Relaxed point defects in Cs2CuVSe4 (Fddd)

Each is one defect in a periodic cell, named by the atoms that it adds and removes. Nearby atoms may have rearranged, and its site needn't be the most stable one. Unless it was free, the lattice is the bulk crystal's, which may come from another functional.

Zn in place of one Cu atom (Cs12Cu5Se24V6Zn, charge -1, atomic moments summing to 1.9 μB), loosely relaxed in r2SCAN+rVV10:
48
Lattice="-8.467 7.1779 0 -8.467 -7.1779 0 0 7.1779 12.4309" pbc="T T T"
Cs -9.174 -1.848 1.4
Cs -3.516 -1.792 1.405
Cs -6.326 5.458 1.401
Se -0.791 0.459 1.742
Se -3.534 3.137 1.731
Se -6.24 -4.004 1.766
Se -11.978 0.426 1.756
Se -6.458 0.458 1.764
Se -9.05 3.138 1.768
Zn -16.214 1.799 3.1
V -13.278 1.801 3.105
Cu -10.503 1.799 3.104
V -7.757 1.794 3.106
Cu -5.012 1.795 3.105
V -2.235 1.796 3.104
Se -9.058 0.451 4.439
Se -6.459 3.136 4.443
Se -6.245 7.6 4.437
Se -3.536 0.446 4.472
Se -0.792 3.135 4.463
Se -11.972 3.176 4.451
Cs -6.333 -1.856 4.819
Cs -9.176 5.448 4.817
Cs -3.526 5.39 4.812
Cs -13.398 1.798 7.519
Cs -7.762 1.786 7.54
Cs -10.584 8.957 7.517
Se -10.671 -0.469 8.003
Se -16.143 4.047 8.001
Se -10.492 4.057 7.995
Se -4.851 4.053 7.998
Se -13.495 6.71 8.005
Se -7.846 6.717 8.007
V -14.82 5.378 9.321
Cu -11.994 5.379 9.323
V -9.169 5.378 9.321
Cu -6.35 5.38 9.322
V -3.528 5.378 9.323
Cu -0.706 5.377 9.323
Se -7.848 4.05 10.645
Se -13.497 4.055 10.647
Se -16.143 6.708 10.645
Se -10.491 6.702 10.646
Se -4.851 6.704 10.648
Se -10.673 11.229 10.646
Cs -10.59 1.795 11.114
Cs -13.407 8.958 11.115
Cs -7.765 8.964 11.095

Zn in place of one Cu atom (Cs24Cu11Se48V12Zn, charge +1), relaxed in r2SCAN+rVV10:
96
Lattice="0 14.3558 0 8.467 0 12.4309 8.467 0 -12.4309" pbc="T T T"
Cs 7.734 5.446 -11.103
Se 7.638 0.449 -10.663
Se 7.85 10.296 -10.652
Zn 9.178 1.777 -9.334
Cu 6.353 8.972 -9.323
V 9.178 8.972 -9.323
Se 10.713 0.451 -7.992
Se 7.648 3.123 -7.998
Se 7.851 7.647 -7.994
Se 10.505 10.295 -7.993
Cs 10.621 5.446 -7.544
Cs 7.733 12.498 -7.543
Cs 3.528 8.977 -4.854
Cs 9.172 8.972 -4.851
Cs 6.349 1.793 -4.812
Cs 11.997 1.797 -4.809
Se 3.613 4.061 -4.441
Se 9.263 4.063 -4.45
Se 6.264 6.709 -4.436
Se 11.911 6.714 -4.426
Se 6.434 11.233 -4.426
Se 12.081 11.238 -4.437
Se 3.443 13.884 -4.447
Se 9.083 13.884 -4.449
Cu 2.117 5.38 -3.102
V 4.939 5.384 -3.108
Cu 7.761 5.38 -3.114
V 10.584 5.384 -3.106
Cu 13.406 5.38 -3.107
V 2.116 12.562 -3.109
Cu 4.939 12.566 -3.107
V 7.762 12.562 -3.106
Cu 10.584 12.566 -3.113
V 13.406 12.561 -3.108
Se 6.265 4.06 -1.777
Se 11.909 4.063 -1.768
Se 3.614 6.708 -1.779
Se 9.253 6.706 -1.783
Se 14.902 6.713 -1.788
Se 3.444 11.231 -1.789
Se 9.092 11.24 -1.783
Se 14.731 11.237 -1.78
Se 6.437 13.882 -1.767
Se 12.08 13.886 -1.776
Cs 3.53 1.792 -1.407
Cs 9.173 1.795 -1.36
Cs 14.815 1.797 -1.408
Cs 6.351 8.976 -1.361
Cs 11.995 8.967 -1.361
Cs 4.968 5.428 1.329
Cs 10.564 5.412 1.348
Cs 2.154 12.497 1.327
Cs 7.791 12.533 1.349
Cs 13.383 12.515 1.329
Se 4.885 0.484 1.773
Se 10.495 0.466 1.775
Se 2.244 3.129 1.775
Se 7.856 3.124 1.776
Se 13.471 3.103 1.774
Se 2.038 7.649 1.777
Se 13.321 7.644 1.782
Se 7.685 7.656 1.772
Se 5.035 10.301 1.782
Se 10.671 10.287 1.773
V 3.595 1.793 3.107
Cu 6.381 1.794 3.107
V 9.177 1.795 3.107
Cu 11.972 1.794 3.106
V 14.76 1.79 3.104
Cu 3.538 8.972 3.108
V 6.36 8.971 3.108
Cu 9.179 8.971 3.11
V 11.996 8.971 3.109
Se 7.857 0.466 4.438
Se 13.47 0.483 4.438
Se 4.883 3.103 4.44
Se 10.497 3.122 4.438
Se 5.034 7.642 4.434
Se 10.672 7.655 4.444
Se 7.685 10.286 4.445
Se 13.321 10.299 4.435
Cs 7.792 5.412 4.867
Cs 13.389 5.424 4.884
Cs 4.97 12.515 4.885
Cs 10.564 12.533 4.867
Cs 9.173 1.795 7.575
Cs 6.35 8.968 7.577
Se 6.437 4.065 7.983
Se 9.092 6.707 7.999
Se 9.254 11.241 7.998
Se 6.265 13.886 7.991
V 7.762 5.385 9.322
Cu 7.761 12.566 9.328
Se 9.084 4.062 10.664
Se 9.262 13.883 10.665
Cs 9.173 8.972 11.066

Zn in place of one Cu atom (Cs24Cu11Se48V12Zn, atomic moments summing to 1 μB), relaxed in r2SCAN+rVV10:
96
Lattice="0 14.3558 0 8.467 0 12.4309 8.467 0 -12.4309" pbc="T T T"
Cs 7.751 5.377 -11.077
Se 7.855 10.299 -10.652
Se 7.646 0.465 -10.648
Zn 9.178 1.793 -9.332
Cu 6.359 8.971 -9.323
V 9.178 8.971 -9.325
Se 10.708 0.468 -8.007
Se 7.649 3.118 -8.006
Se 7.856 7.644 -7.995
Se 10.501 10.296 -7.994
Cs 10.606 5.375 -7.572
Cs 7.753 12.565 -7.571
Cs 6.345 1.79 -4.852
Cs 11.999 1.801 -4.856
Cs 3.527 8.975 -4.859
Cs 9.172 8.973 -4.867
Se 3.613 4.061 -4.439
Se 9.257 4.062 -4.445
Se 6.261 6.705 -4.44
Se 11.91 6.706 -4.442
Se 6.436 11.24 -4.444
Se 12.082 11.24 -4.443
Se 3.438 13.88 -4.437
Se 9.088 13.883 -4.442
Cu 2.117 5.383 -3.105
V 4.938 5.382 -3.107
Cu 7.76 5.383 -3.11
V 10.582 5.383 -3.112
Cu 13.406 5.384 -3.107
V 2.115 12.559 -3.102
Cu 4.939 12.56 -3.107
V 7.763 12.56 -3.111
Cu 10.584 12.561 -3.11
V 13.406 12.561 -3.108
Se 6.265 4.059 -1.777
Se 11.906 4.063 -1.779
Se 3.615 6.705 -1.774
Se 9.257 6.708 -1.782
Se 14.903 6.705 -1.772
Se 3.443 11.236 -1.774
Se 9.089 11.236 -1.781
Se 14.73 11.238 -1.776
Se 6.44 13.88 -1.778
Se 12.08 13.884 -1.778
Cs 3.533 1.79 -1.361
Cs 9.174 1.794 -1.351
Cs 14.813 1.8 -1.367
Cs 6.352 8.974 -1.355
Cs 11.996 8.97 -1.355
Cs 4.958 5.391 1.353
Cs 10.569 5.405 1.354
Cs 7.782 12.538 1.354
Cs 13.396 12.548 1.351
Cs 2.139 12.565 1.355
Se 4.938 0.461 1.753
Se 10.487 0.459 1.77
Se 2.244 3.124 1.786
Se 7.869 3.128 1.77
Se 13.417 3.127 1.754
Se 2.033 7.644 1.777
Se 13.328 7.649 1.777
Se 7.679 7.655 1.773
Se 5.027 10.295 1.777
Se 10.675 10.289 1.773
V 3.659 1.794 3.105
Cu 6.419 1.793 3.105
V 9.178 1.793 3.105
Cu 11.939 1.792 3.106
V 14.698 1.793 3.104
Cu 3.53 8.971 3.106
V 6.352 8.972 3.106
Cu 9.177 8.972 3.108
V 12.003 8.972 3.107
Se 7.869 0.46 4.44
Se 10.487 3.125 4.442
Se 5.028 7.648 4.437
Se 10.676 7.656 4.442
Se 7.677 10.287 4.443
Se 13.328 10.293 4.438
Se 13.419 0.459 4.456
Se 4.94 3.125 4.458
Cs 7.785 5.402 4.859
Cs 13.398 5.391 4.861
Cs 10.57 12.536 4.86
Cs 4.957 12.552 4.86
Cs 9.172 1.795 7.563
Cs 6.349 8.971 7.571
Se 6.439 4.065 7.992
Se 9.087 6.707 7.996
Se 9.257 11.237 7.996
Se 6.264 13.884 7.992
V 7.762 5.383 9.328
Cu 7.76 12.561 9.325
Se 9.089 4.06 10.658
Se 9.258 13.882 10.659
Cs 9.174 8.973 11.083
